Relaxed point defects in AsNd3Te3 (R3c)

Each is one defect in a periodic cell, named by the atoms that it adds and removes. Nearby atoms may have rearranged, and its site needn't be the most stable one. Unless it was free, the lattice is the bulk crystal's, which may come from another functional.

Te in place of one Nd atom (As8Nd23Te25, charge -3), relaxed in r2SCAN+rVV10:
56
Lattice="6.6806 -3.8571 -10.6433 0 7.7141 -10.6433 6.6806 3.8571 10.6433" pbc="T T T"
As 6.797 3.808 -20.255
Te 5.241 4.515 -17.257
As 7.044 3.418 -15.793
Nd 5.118 5.441 -14.198
Nd 5.87 1.487 -13.826
Nd 9.104 4.296 -13.814
Te 2.406 5.222 -12.418
Te 7.645 -0.613 -12.291
Te 10.021 6.923 -12.333
As 6.655 3.879 -12.05
Te 4.252 1.403 -11.013
Te 10.03 3.033 -11.037
Te 5.668 7.157 -11.014
Nd 7.396 1.755 -9.995
Nd 4.311 4.347 -9.958
Nd 8.212 5.693 -9.905
Te 5.747 -0.352 -8.471
Te 10.94 5.169 -8.437
Te 3.275 6.885 -8.323
As 6.652 3.902 -8.064
Nd 0.507 5.567 -7.433
Nd 8.057 -2.12 -7.302
Te 3.336 3.067 -7.052
Te 9.028 1.373 -7.009
Te 7.605 7.144 -6.976
Nd 5.902 1.628 -5.975
Nd 9.007 4.335 -5.992
Nd 5.114 5.612 -5.957
Te 3.226 -0.637 -5.695
Te 12.365 3.322 -5.71
Te 4.24 9.085 -5.705
Nd 7.444 9.38 -4.661
Nd 11.051 0.446 -4.638
Nd 1.534 1.817 -4.61
Te 7.622 -0.613 -4.363
Te 2.436 5.158 -4.287
Te 9.965 6.756 -4.262
As 6.691 3.833 -4.059
Te 4.334 1.388 -3.069
Te 5.714 7.161 -3.065
Te 10.019 3.006 -3.012
Nd 7.439 1.609 -1.901
Nd 4.389 4.282 -1.924
Nd 8.195 5.618 -1.936
Nd 2.418 0.452 -0.664
Nd 5.959 9.388 -0.672
Nd 11.79 1.751 -0.55
As 6.672 3.839 -0.031
Te 7.653 7.156 0.919
Te 9.03 1.323 1.006
Te 3.341 3.04 1
Nd 5.092 5.692 2.034
Nd 5.915 1.607 2.058
Nd 8.987 4.277 2.053
As 6.625 3.882 3.908
As 6.667 3.888 7.867

Te in place of one Nd atom (As8Nd23Te25, charge -2, atomic moments summing to 0.6 μB), relaxed in r2SCAN+rVV10:
56
Lattice="6.6806 -3.8571 -10.6433 0 7.7141 -10.6433 6.6806 3.8571 10.6433" pbc="T T T"
As 6.738 3.809 -20.159
Te 5.215 4.494 -17.448
As 6.929 3.481 -15.83
Nd 5.098 5.511 -14.067
Nd 5.842 1.499 -13.845
Nd 9.083 4.311 -13.841
Te 2.373 5.219 -12.376
Te 7.648 -0.599 -12.302
Te 10.024 6.933 -12.343
As 6.666 3.874 -12.059
Te 4.259 1.399 -11.033
Te 10.051 3.07 -11.034
Te 5.678 7.14 -11.033
Nd 7.421 1.765 -10.005
Nd 4.328 4.336 -9.952
Nd 8.244 5.702 -9.892
Te 5.758 -0.313 -8.485
Te 10.994 5.147 -8.389
Te 3.291 6.901 -8.334
As 6.662 3.906 -8.065
Nd 0.641 5.462 -7.368
Nd 8.079 -2.071 -7.302
Te 3.323 3.066 -7.05
Te 9.031 1.368 -7.002
Te 7.606 7.138 -6.987
Nd 5.902 1.631 -5.975
Nd 9.001 4.338 -5.982
Nd 5.108 5.628 -5.961
Te 3.29 -0.716 -5.719
Te 12.368 3.288 -5.688
Te 4.243 9.083 -5.706
Nd 11.058 0.437 -4.629
Nd 1.536 1.78 -4.608
Nd 7.455 9.352 -4.648
Te 7.606 -0.615 -4.367
Te 2.379 5.188 -4.324
Te 9.972 6.822 -4.293
As 6.68 3.838 -4.06
Te 4.317 1.371 -3.056
Te 5.7 7.161 -3.064
Te 10.016 3.013 -3.019
Nd 8.199 5.615 -1.96
Nd 7.437 1.614 -1.907
Nd 4.376 4.293 -1.941
Nd 2.386 0.46 -0.644
Nd 11.785 1.774 -0.554
Nd 5.918 9.346 -0.63
As 6.661 3.844 -0.045
Te 7.658 7.124 0.91
Te 9.027 1.317 1.001
Te 3.343 3.051 0.99
Nd 8.997 4.271 2.035
Nd 5.095 5.682 2.043
Nd 5.921 1.613 2.056
As 6.653 3.864 3.92
As 6.685 3.869 7.907

As in place of one Nd atom (As9Nd23Te24, charge -2), relaxed in r2SCAN+rVV10:
56
Lattice="6.6806 -3.8571 -10.6433 0 7.7141 -10.6433 6.6806 3.8571 10.6433" pbc="T T T"
As 6.631 3.833 -20.025
As 5.447 4.378 -17.852
As 6.778 3.686 -15.931
Nd 5.077 5.63 -13.952
Nd 5.841 1.566 -13.902
Nd 9.046 4.305 -13.908
Te 7.618 -0.586 -12.321
Te 2.332 5.218 -12.323
Te 10.019 6.921 -12.339
As 6.662 3.875 -12.087
Te 10.043 3.065 -11.053
Te 4.263 1.404 -11.044
Te 5.66 7.135 -11.001
Nd 7.41 1.751 -10.011
Nd 4.313 4.324 -9.916
Nd 8.243 5.688 -9.901
Te 5.733 -0.301 -8.468
Te 10.975 5.094 -8.367
Te 3.247 6.893 -8.323
As 6.656 3.901 -8.07
Nd 8.099 -1.973 -7.26
Nd 0.605 5.474 -7.276
Te 9.037 1.376 -6.994
Te 3.333 3.038 -7.023
Te 7.568 7.126 -6.996
Nd 5.903 1.616 -5.958
Nd 8.976 4.356 -5.973
Nd 5.073 5.622 -5.955
Te 3.369 -0.82 -5.737
Te 12.388 3.245 -5.663
Te 4.272 9.084 -5.696
Nd 11.059 0.428 -4.606
Nd 1.565 1.715 -4.607
Nd 7.494 9.322 -4.637
Te 9.984 6.9 -4.352
Te 7.618 -0.567 -4.33
Te 2.352 5.177 -4.325
As 6.666 3.841 -4.053
Te 5.689 7.159 -3.056
Te 4.302 1.342 -3.011
Te 10.01 3.029 -3.026
Nd 8.21 5.637 -1.973
Nd 7.438 1.625 -1.882
Nd 4.37 4.289 -1.945
Nd 2.325 0.473 -0.597
Nd 11.745 1.818 -0.555
Nd 5.864 9.282 -0.593
As 6.66 3.864 -0.044
Te 9.017 1.305 1.012
Te 3.336 3.054 0.985
Te 7.66 7.119 0.957
Nd 9.014 4.259 2.047
Nd 5.919 1.628 2.072
Nd 5.096 5.677 2.052
As 6.678 3.849 3.943
As 6.685 3.85 7.975

As in place of one Nd atom (As9Nd23Te24, charge -4), relaxed in r2SCAN+rVV10:
56
Lattice="6.6806 -3.8571 -10.6433 0 7.7141 -10.6433 6.6806 3.8571 10.6433" pbc="T T T"
As 6.758 3.84 -20.268
As 5.441 4.52 -17.183
As 7.022 3.518 -15.72
Nd 5.141 5.425 -14.315
Nd 5.886 1.526 -13.829
Nd 9.111 4.271 -13.812
Te 2.42 5.215 -12.44
Te 7.618 -0.62 -12.303
Te 10.029 6.907 -12.32
As 6.652 3.884 -12.034
Te 4.246 1.41 -11.013
Te 10.011 3.013 -11.02
Te 5.654 7.172 -10.989
Nd 7.376 1.724 -9.98
Nd 4.303 4.355 -9.962
Nd 8.184 5.678 -9.918
Te 5.713 -0.396 -8.455
Te 10.887 5.203 -8.432
Te 3.232 6.873 -8.305
As 6.638 3.886 -8.06
Nd 0.385 5.704 -7.379
Nd 8.016 -2.108 -7.236
Te 3.357 3.031 -7.051
Te 9.03 1.384 -7.013
Te 7.561 7.138 -6.987
Nd 5.91 1.607 -5.971
Nd 8.987 4.343 -5.994
Nd 5.093 5.588 -5.952
Te 3.241 -0.703 -5.736
Te 12.374 3.33 -5.705
Te 4.249 9.091 -5.688
Nd 7.445 9.367 -4.665
Nd 11.041 0.448 -4.629
Nd 1.546 1.789 -4.627
Te 7.656 -0.571 -4.328
Te 2.45 5.111 -4.281
Te 9.968 6.766 -4.314
As 6.684 3.825 -4.056
Te 4.324 1.37 -3.068
Te 10.01 3.013 -3.015
Te 5.707 7.155 -3.05
Nd 7.427 1.62 -1.889
Nd 4.374 4.271 -1.916
Nd 8.203 5.642 -1.946
Nd 2.391 0.448 -0.658
Nd 5.978 9.396 -0.659
Nd 11.764 1.757 -0.55
As 6.666 3.864 -0.032
Te 9.005 1.321 1.003
Te 3.314 3.042 1
Te 7.652 7.191 0.959
Nd 8.98 4.273 2.049
Nd 5.092 5.708 2.039
Nd 5.887 1.614 2.066
As 6.623 3.888 3.908
As 6.664 3.879 7.857

As in place of one Nd atom (As9Nd23Te24, charge -1, atomic moments summing to 0.6 μB), relaxed in r2SCAN+rVV10:
56
Lattice="6.6806 -3.8571 -10.6433 0 7.7141 -10.6433 6.6806 3.8571 10.6433" pbc="T T T"
As 6.653 3.841 -20.025
As 5.303 4.3 -17.944
As 6.737 3.74 -16.039
Nd 5.839 1.593 -13.884
Nd 9.034 4.326 -13.893
Nd 5.063 5.648 -13.929
Te 7.62 -0.573 -12.319
Te 2.326 5.224 -12.317
Te 10.017 6.929 -12.337
As 6.67 3.867 -12.078
Te 4.286 1.376 -11.012
Te 10.045 3.081 -11.025
Te 5.662 7.135 -11.008
Nd 7.432 1.706 -9.953
Nd 4.323 4.309 -9.922
Nd 8.238 5.687 -9.897
Te 5.718 -0.421 -8.421
Te 11 5.17 -8.351
Te 3.289 6.907 -8.334
As 6.653 3.883 -8.059
Nd 8.187 -2.008 -7.275
Nd 0.705 5.418 -7.279
Te 9.033 1.369 -6.991
Te 3.318 3.047 -7.019
Te 7.565 7.123 -6.999
Nd 8.967 4.354 -5.966
Nd 5.889 1.609 -5.941
Nd 5.079 5.622 -5.944
Te 3.364 -0.811 -5.723
Te 12.382 3.269 -5.661
Te 4.282 9.083 -5.688
Nd 11.055 0.438 -4.6
Nd 1.552 1.723 -4.605
Nd 7.494 9.322 -4.633
Te 9.989 6.913 -4.353
Te 7.616 -0.582 -4.344
Te 2.32 5.221 -4.334
As 6.662 3.837 -4.048
Te 4.3 1.35 -3.011
Te 10.005 3.042 -3.029
Te 5.689 7.157 -3.05
Nd 8.221 5.637 -1.972
Nd 7.438 1.625 -1.886
Nd 4.365 4.304 -1.948
Nd 2.334 0.486 -0.619
Nd 11.739 1.816 -0.579
Nd 5.869 9.292 -0.598
As 6.655 3.869 -0.052
Te 7.663 7.114 0.942
Te 9.016 1.303 1.006
Te 3.338 3.069 0.978
Nd 5.922 1.626 2.066
Nd 8.991 4.252 2.05
Nd 5.11 5.676 2.062
As 6.667 3.853 3.947
As 6.683 3.855 7.973

As in place of one Nd atom (As9Nd23Te24, charge -3, atomic moments summing to 0.5 μB), relaxed in r2SCAN+rVV10:
56
Lattice="6.6806 -3.8571 -10.6433 0 7.7141 -10.6433 6.6806 3.8571 10.6433" pbc="T T T"
As 6.649 3.844 -20.151
As 5.536 4.242 -17.835
As 6.811 3.739 -15.789
Nd 5.107 5.606 -13.979
Nd 5.871 1.585 -13.888
Nd 9.057 4.292 -13.881
Te 7.613 -0.586 -12.326
Te 2.359 5.214 -12.349
Te 10.018 6.914 -12.332
As 6.656 3.88 -12.041
Te 10.028 3.035 -11.062
Te 4.26 1.409 -11.027
Te 5.647 7.144 -10.994
Nd 7.394 1.742 -9.991
Nd 4.307 4.334 -9.905
Nd 8.221 5.676 -9.91
Te 5.73 -0.335 -8.449
Te 10.929 5.07 -8.403
Te 3.214 6.888 -8.311
As 6.654 3.897 -8.051
Nd 0.49 5.575 -7.271
Nd 8.089 -2.011 -7.246
Te 9.041 1.382 -7
Te 3.362 3.018 -7.025
Te 7.555 7.13 -6.999
Nd 5.916 1.608 -5.958
Nd 8.981 4.359 -5.969
Nd 5.07 5.609 -5.953
Te 3.351 -0.811 -5.737
Te 12.385 3.263 -5.667
Te 4.27 9.093 -5.69
Nd 7.487 9.335 -4.652
Nd 11.061 0.442 -4.605
Nd 1.57 1.727 -4.622
Te 9.994 6.888 -4.351
Te 7.636 -0.551 -4.324
Te 2.367 5.162 -4.335
As 6.668 3.846 -4.05
Te 5.699 7.159 -3.056
Te 4.312 1.344 -3.026
Te 10.004 3.033 -3.019
Nd 4.365 4.285 -1.95
Nd 8.216 5.65 -1.962
Nd 7.434 1.629 -1.882
Nd 2.319 0.465 -0.615
Nd 11.752 1.794 -0.558
Nd 5.905 9.318 -0.615
As 6.655 3.872 -0.049
Te 9.012 1.306 1.009
Te 3.32 3.046 0.992
Te 7.662 7.156 0.982
Nd 5.095 5.68 2.043
Nd 5.914 1.634 2.064
Nd 9.009 4.26 2.057
As 6.667 3.859 3.927
As 6.682 3.854 7.914

Nd in place of one Te atom (As8Nd25Te23, charge +1, atomic moments summing to 1.1 μB), loosely relaxed in r2SCAN+rVV10:
56
Lattice="6.6806 -3.8571 -10.6433 0 7.7141 -10.6433 6.6806 3.8571 10.6433" pbc="T T T"
As 6.683 3.857 -20.004
As 6.684 3.828 -16.01
Nd 5.898 1.594 -13.926
Nd 8.998 4.309 -13.933
Nd 5.163 5.498 -13.847
Te 9.99 6.936 -12.363
Te 2.371 5.218 -12.337
Te 7.647 -0.512 -12.211
As 6.701 3.816 -12.008
Te 4.363 1.38 -11.081
Te 9.999 3.002 -11.01
Te 5.684 7.18 -10.985
Nd 8.218 5.634 -9.97
Nd 7.437 1.611 -9.86
Nd 4.354 4.295 -9.887
Te 10.983 5.165 -8.408
Te 3.331 6.881 -8.321
Te 5.532 -0.56 -8.177
As 6.705 3.921 -8.062
Nd 0.749 5.466 -7.282
Nd 8.182 -2.1 -7.25
Nd 11.019 8.01 -7.205
Te 9.145 1.326 -7.032
Te 3.348 2.87 -6.972
Te 7.693 7.132 -7.007
Nd 6.175 1.841 -5.977
Nd 9.031 4.316 -5.944
Nd 5.129 5.671 -5.916
Nd 3.438 -0.329 -5.83
Te 12.265 3.306 -5.752
Te 4.315 9.08 -5.709
Nd 11.059 0.419 -4.566
Nd 7.445 9.238 -4.549
Te 7.585 -0.572 -4.379
Nd 1.372 2.052 -4.443
Te 2.347 5.21 -4.371
Te 10.008 6.878 -4.33
As 6.694 3.901 -3.987
Te 4.226 1.213 -3.205
Te 10.028 3.023 -3.011
Te 5.63 7.142 -3
Nd 4.325 4.244 -1.989
Nd 8.206 5.659 -1.989
Nd 7.456 1.595 -1.947
Nd 2.308 0.442 -0.608
Nd 11.799 1.785 -0.592
Nd 5.896 9.395 -0.63
As 6.609 3.847 -0.13
Te 7.621 7.218 0.924
Te 9.075 1.364 1.018
Te 3.384 3.016 0.978
Nd 8.889 4.426 1.699
Nd 5.139 5.622 1.996
Nd 5.998 1.638 2.086
As 7.065 3.777 4.028
As 6.682 3.882 7.942

Nd in place of one Te atom (As8Nd25Te23, charge +3, atomic moments summing to 1 μB), loosely relaxed in r2SCAN+rVV10:
56
Lattice="6.6806 -3.8571 -10.6433 0 7.7141 -10.6433 6.6806 3.8571 10.6433" pbc="T T T"
As 6.667 3.86 -19.992
As 6.639 3.856 -16.009
Nd 5.882 1.6 -13.922
Nd 9.01 4.307 -13.946
Nd 5.193 5.507 -13.798
Te 9.981 6.937 -12.358
Te 2.367 5.202 -12.333
Te 7.666 -0.512 -12.215
As 6.699 3.82 -11.993
Te 4.372 1.384 -11.079
Te 9.996 3.01 -11.02
Te 5.669 7.205 -10.978
Nd 8.201 5.652 -9.972
Nd 7.451 1.616 -9.868
Nd 4.359 4.292 -9.879
Te 10.986 5.135 -8.43
Te 3.327 6.866 -8.308
Te 5.554 -0.59 -8.179
As 6.709 3.924 -8.038
Nd 0.741 5.474 -7.284
Nd 10.989 7.935 -7.277
Nd 8.196 -2.11 -7.247
Te 9.139 1.342 -7.03
Te 7.693 7.127 -6.999
Te 3.355 2.82 -6.933
Nd 6.208 1.877 -5.965
Nd 3.475 -0.328 -5.936
Nd 9.07 4.352 -5.936
Nd 5.123 5.684 -5.915
Te 12.264 3.292 -5.759
Te 4.335 9.1 -5.708
Nd 11.006 0.424 -4.539
Nd 7.448 9.243 -4.522
Te 7.587 -0.553 -4.383
Nd 1.313 2.068 -4.397
Te 2.315 5.197 -4.384
Te 10.022 6.93 -4.346
As 6.709 3.891 -3.994
Te 4.162 1.159 -3.259
Te 10.029 3.073 -3.014
Te 5.622 7.135 -3.009
Nd 4.317 4.229 -1.996
Nd 8.209 5.678 -1.983
Nd 7.48 1.603 -1.936
Nd 2.297 0.422 -0.582
Nd 11.797 1.777 -0.612
Nd 5.891 9.387 -0.63
As 6.602 3.854 -0.128
Te 7.639 7.215 0.945
Te 9.069 1.361 1.007
Te 3.378 3.022 0.981
Nd 8.891 4.424 1.678
Nd 5.126 5.627 1.963
Nd 6.002 1.637 2.098
As 7.188 3.737 4.07
As 6.662 3.882 7.95

Nd in place of one Te atom (As8Nd25Te23, charge +5), relaxed in r2SCAN+rVV10:
56
Lattice="6.6806 -3.8571 -10.6433 0 7.7141 -10.6433 6.6806 3.8571 10.6433" pbc="T T T"
As 6.69 3.861 -20.01
As 6.659 3.867 -16.01
Nd 5.88 1.626 -13.94
Nd 9.032 4.307 -13.944
Nd 5.285 5.501 -13.747
Te 2.371 5.203 -12.345
Te 9.987 6.946 -12.346
Te 7.665 -0.495 -12.194
As 6.722 3.806 -11.972
Te 4.394 1.378 -11.066
Te 9.996 3.008 -11.022
Te 5.668 7.21 -10.985
Nd 8.203 5.665 -9.966
Nd 4.366 4.301 -9.897
Nd 7.455 1.619 -9.838
Te 10.99 5.101 -8.433
Te 3.335 6.857 -8.301
Te 5.502 -0.586 -8.102
As 6.692 3.926 -8.017
Nd 11.065 7.908 -7.37
Nd 0.745 5.468 -7.281
Nd 8.202 -2.096 -7.246
Te 9.143 1.353 -7.038
Te 7.701 7.141 -6.985
Te 3.349 2.71 -6.931
Nd 3.366 -0.224 -5.962
Nd 6.248 1.874 -5.915
Nd 9.063 4.378 -5.94
Nd 5.134 5.684 -5.924
Te 12.266 3.271 -5.768
Te 4.337 9.118 -5.719
Nd 10.938 0.455 -4.517
Te 7.645 -0.547 -4.372
Te 2.314 5.181 -4.402
Te 10.025 7.098 -4.404
Nd 7.318 9.208 -4.424
Nd 1.281 2.08 -4.342
As 6.711 3.904 -3.968
Te 4.178 1.078 -3.295
Te 10.028 3.143 -3.012
Te 5.584 7.107 -2.997
Nd 4.288 4.214 -2.002
Nd 8.223 5.723 -2.008
Nd 7.511 1.599 -1.931
Nd 2.304 0.416 -0.57
Nd 11.806 1.779 -0.614
Nd 5.875 9.371 -0.612
As 6.582 3.858 -0.157
Te 9.07 1.324 1
Te 3.389 3.018 0.979
Te 7.665 7.214 0.952
Nd 8.842 4.372 1.538
Nd 5.119 5.636 1.941
Nd 5.976 1.584 2.091
As 7.258 3.682 4.053
As 6.637 3.876 7.953

Nd in place of one Te atom (As8Nd25Te23, charge -1), relaxed in r2SCAN+rVV10:
56
Lattice="6.6806 -3.8571 -10.6433 0 7.7141 -10.6433 6.6806 3.8571 10.6433" pbc="T T T"
As 6.665 3.855 -20.001
As 6.682 3.817 -16.031
Nd 5.91 1.551 -13.942
Nd 8.984 4.293 -13.947
Nd 5.16 5.467 -13.862
Te 2.391 5.253 -12.354
Te 9.993 6.905 -12.383
Te 7.65 -0.492 -12.171
As 6.689 3.837 -12.028
Te 4.371 1.397 -11.085
Te 9.99 2.985 -11.038
Te 5.689 7.21 -10.969
Nd 8.213 5.639 -9.987
Nd 7.414 1.643 -9.859
Nd 4.364 4.313 -9.895
Te 10.982 5.165 -8.431
Te 3.315 6.86 -8.309
Te 5.523 -0.575 -8.159
As 6.712 3.931 -8.073
Nd 8.187 -2.09 -7.264
Nd 0.736 5.458 -7.297
Nd 11.006 8.033 -7.194
Te 9.138 1.325 -7.054
Te 3.338 2.868 -6.953
Te 7.694 7.139 -7.011
Nd 6.174 1.873 -6.008
Nd 9.061 4.333 -5.95
Nd 5.143 5.676 -5.921
Nd 3.473 -0.274 -5.779
Te 12.282 3.281 -5.78
Te 4.32 9.086 -5.71
Nd 11.084 0.426 -4.591
Nd 7.48 9.282 -4.586
Te 7.551 -0.565 -4.403
Nd 1.37 2.07 -4.398
Te 2.359 5.195 -4.376
Te 10.019 6.85 -4.324
As 6.717 3.898 -4.011
Te 4.22 1.213 -3.181
Te 10.044 3.005 -3.023
Te 5.681 7.155 -3.012
Nd 7.442 1.621 -1.959
Nd 4.367 4.257 -1.997
Nd 8.217 5.623 -1.97
Nd 2.299 0.456 -0.6
Nd 11.794 1.779 -0.614
Nd 5.916 9.396 -0.638
As 6.637 3.831 -0.131
Te 7.637 7.217 0.919
Te 9.085 1.357 0.995
Te 3.424 2.993 0.977
Nd 8.927 4.416 1.689
Nd 5.153 5.605 1.979
Nd 6.064 1.698 2.089
As 7.118 3.783 4.058
As 6.672 3.902 7.959

Nd in place of one Te atom (As8Nd25Te23, charge +2, atomic moments summing to 1.5 μB), loosely relaxed in r2SCAN+rVV10:
56
Lattice="6.6806 -3.8571 -10.6433 0 7.7141 -10.6433 6.6806 3.8571 10.6433" pbc="T T T"
As 6.68 3.855 -19.998
As 6.683 3.84 -16.013
Nd 5.893 1.592 -13.928
Nd 9.016 4.305 -13.936
Nd 5.203 5.497 -13.822
Te 2.375 5.215 -12.35
Te 9.988 6.938 -12.354
Te 7.66 -0.518 -12.224
As 6.7 3.817 -11.997
Te 4.363 1.382 -11.077
Te 9.996 3.003 -11.02
Te 5.68 7.183 -10.985
Nd 8.21 5.643 -9.96
Nd 7.437 1.611 -9.868
Nd 4.354 4.292 -9.882
Te 10.994 5.145 -8.413
Te 3.329 6.872 -8.316
Te 5.525 -0.573 -8.151
As 6.705 3.911 -8.045
Nd 0.762 5.449 -7.281
Nd 11.06 8.016 -7.267
Nd 8.189 -2.095 -7.25
Te 9.12 1.343 -7.027
Te 3.336 2.849 -6.969
Te 7.694 7.136 -7.001
Nd 6.149 1.84 -5.971
Nd 9.064 4.352 -5.937
Nd 5.129 5.676 -5.923
Nd 3.371 -0.371 -5.829
Te 12.27 3.299 -5.747
Te 4.316 9.089 -5.705
Nd 11.02 0.429 -4.554
Nd 7.394 9.25 -4.53
Te 7.6 -0.559 -4.38
Nd 1.381 2.046 -4.446
Te 2.337 5.202 -4.375
Te 10.031 6.928 -4.352
As 6.711 3.89 -4.01
Te 4.225 1.189 -3.211
Te 10.027 3.058 -3.012
Te 5.626 7.127 -3.003
Nd 4.33 4.233 -1.991
Nd 8.216 5.667 -1.997
Nd 7.467 1.601 -1.939
Nd 2.305 0.434 -0.598
Nd 11.8 1.788 -0.6
Nd 5.897 9.393 -0.625
As 6.614 3.859 -0.13
Te 7.642 7.209 0.924
Te 9.067 1.362 1.011
Te 3.385 3.025 0.981
Nd 8.889 4.413 1.704
Nd 5.125 5.641 1.987
Nd 5.997 1.636 2.09
As 7.069 3.759 4.035
As 6.672 3.887 7.942

Nd in place of one Te atom (As8Nd25Te23, charge +4, atomic moments summing to 0.4 μB), relaxed in r2SCAN+rVV10:
56
Lattice="6.6806 -3.8571 -10.6433 0 7.7141 -10.6433 6.6806 3.8571 10.6433" pbc="T T T"
As 6.672 3.865 -19.993
As 6.669 3.854 -16.005
Nd 5.898 1.607 -13.921
Nd 9.022 4.308 -13.943
Nd 5.206 5.486 -13.816
Te 2.372 5.189 -12.337
Te 9.984 6.937 -12.349
Te 7.668 -0.509 -12.19
As 6.711 3.822 -11.997
Te 4.384 1.374 -11.067
Te 9.998 3.013 -11.02
Te 5.666 7.195 -11.002
Nd 8.205 5.657 -9.965
Nd 7.448 1.63 -9.851
Nd 4.363 4.298 -9.893
Te 10.989 5.143 -8.419
Te 3.339 6.872 -8.308
Te 5.523 -0.57 -8.113
As 6.699 3.921 -8.03
Nd 0.75 5.471 -7.281
Nd 11.022 7.969 -7.255
Nd 8.207 -2.097 -7.24
Te 9.141 1.336 -7.029
Te 3.346 2.802 -6.965
Te 7.7 7.127 -6.987
Nd 3.371 -0.187 -5.967
Nd 6.236 1.886 -5.931
Nd 9.075 4.351 -5.941
Nd 5.133 5.683 -5.922
Te 12.265 3.278 -5.762
Te 4.356 9.113 -5.711
Nd 10.965 0.436 -4.517
Nd 7.451 9.208 -4.491
Te 7.616 -0.554 -4.37
Nd 1.284 2.093 -4.351
Te 2.328 5.188 -4.39
Te 10.032 6.926 -4.339
As 6.712 3.895 -3.979
Te 4.176 1.116 -3.287
Te 10.024 3.091 -3.004
Te 5.606 7.13 -3.006
Nd 4.299 4.229 -1.996
Nd 8.209 5.7 -2.011
Nd 7.496 1.594 -1.932
Nd 2.297 0.412 -0.568
Nd 11.802 1.772 -0.604
Nd 5.882 9.375 -0.623
As 6.574 3.854 -0.145
Te 7.649 7.214 0.946
Te 9.064 1.332 1.005
Te 3.385 3.023 0.98
Nd 8.833 4.386 1.548
Nd 5.115 5.643 1.955
Nd 5.974 1.581 2.091
As 7.23 3.723 4.028
As 6.658 3.871 7.939

Nd in place of one As atom (As7Nd25Te24, charge +2, atomic moments summing to 2.1 μB), loosely relaxed in r2SCAN+rVV10:
56
Lattice="6.6806 -3.8571 -10.6433 0 7.7141 -10.6433 6.6806 3.8571 10.6433" pbc="T T T"
Nd 6.695 3.724 -19.631
As 6.689 3.849 -16.222
Nd 5.895 1.621 -13.891
Nd 8.985 4.287 -13.931
Nd 5.141 5.649 -13.919
Te 7.678 -0.55 -12.362
Te 10.01 6.905 -12.353
Te 2.366 5.216 -12.34
As 6.684 3.845 -12.065
Te 4.347 1.331 -10.964
Te 10.034 3.054 -11.015
Te 5.69 7.141 -10.998
Nd 4.346 4.296 -9.953
Nd 8.239 5.63 -9.957
Nd 7.469 1.589 -9.928
Te 5.825 -0.893 -8.46
Te 11.148 5.391 -8.442
Te 3.099 6.97 -8.429
As 6.691 3.848 -8.062
Nd 10.681 8.21 -7.053
Nd 8.433 -1.819 -7.013
Te 9.067 1.398 -7.004
Te 3.393 3.012 -7.021
Te 7.607 7.125 -7.041
Nd 0.958 5.155 -6.943
Nd 5.971 1.618 -5.963
Nd 8.984 4.351 -5.967
Nd 5.112 5.598 -5.982
Te 3.351 -0.688 -5.669
Te 12.294 3.238 -5.65
Te 4.431 9.023 -5.654
Nd 11.058 0.412 -4.6
Nd 1.519 1.757 -4.601
Nd 7.488 9.341 -4.614
Te 7.674 -0.526 -4.291
Te 2.43 5.175 -4.259
Te 9.983 6.9 -4.3
As 6.703 3.828 -4.079
Te 4.381 1.378 -3.104
Te 9.993 3.066 -3.054
Te 5.736 7.049 -3.127
Nd 7.447 1.626 -1.905
Nd 4.394 4.281 -1.9
Nd 8.257 5.597 -1.913
Nd 5.843 9.155 -0.872
Nd 2.451 0.513 -0.809
Nd 11.785 1.815 -0.781
As 6.697 3.88 -0.027
Te 9.068 1.347 0.965
Te 3.331 3.06 0.982
Te 7.654 7.227 0.986
Nd 5.932 1.662 2.035
Nd 8.953 4.31 2.025
Nd 5.149 5.647 2.036
As 6.684 3.857 3.933
As 6.692 3.844 7.924

Nd in place of one As atom (As7Nd25Te24, charge +4, atomic moments summing to 1.1 μB), loosely relaxed in r2SCAN+rVV10:
56
Lattice="6.6806 -3.8571 -10.6433 0 7.7141 -10.6433 6.6806 3.8571 10.6433" pbc="T T T"
Nd 6.743 3.838 -19.816
As 6.69 3.854 -16.249
Nd 5.894 1.618 -13.899
Nd 9.005 4.268 -13.91
Nd 5.163 5.645 -13.912
Te 7.664 -0.602 -12.332
Te 2.356 5.22 -12.327
Te 10.044 6.918 -12.336
As 6.694 3.839 -12.07
Te 4.342 1.338 -10.972
Te 10.049 3.055 -10.977
Te 5.707 7.126 -10.992
Nd 7.476 1.593 -9.933
Nd 4.344 4.288 -9.946
Nd 8.249 5.644 -9.941
Te 5.795 -0.911 -8.482
Te 11.249 5.471 -8.492
Te 3.065 6.984 -8.481
As 6.694 3.853 -8.066
Nd 8.414 -1.823 -6.975
Te 9.069 1.39 -6.995
Te 3.388 3.017 -7.014
Nd 0.925 5.174 -7.008
Te 7.621 7.125 -7.016
Nd 10.713 8.198 -7.004
Nd 5.985 1.614 -5.987
Nd 8.975 4.363 -5.995
Nd 5.099 5.583 -5.983
Te 12.282 3.238 -5.665
Te 3.345 -0.688 -5.648
Te 4.424 9.004 -5.647
Nd 11.057 0.397 -4.587
Nd 1.513 1.793 -4.596
Nd 7.489 9.342 -4.581
Te 7.701 -0.521 -4.266
Te 2.393 5.142 -4.269
Te 9.972 6.904 -4.279
As 6.697 3.823 -4.093
Te 4.419 1.401 -3.138
Te 9.951 3.101 -3.12
Te 5.712 7.018 -3.128
Nd 7.434 1.627 -1.89
Nd 4.377 4.296 -1.893
Nd 8.242 5.592 -1.898
Nd 2.612 0.531 -0.893
Nd 11.608 1.956 -0.867
Nd 5.845 9.05 -0.872
As 6.677 3.852 -0.002
Te 9.06 1.331 0.99
Te 3.303 3.037 0.992
Te 7.67 7.175 0.981
Nd 8.962 4.3 2.045
Nd 5.916 1.642 2.054
Nd 5.163 5.609 2.051
As 6.685 3.835 3.986
As 6.693 3.86 8.109
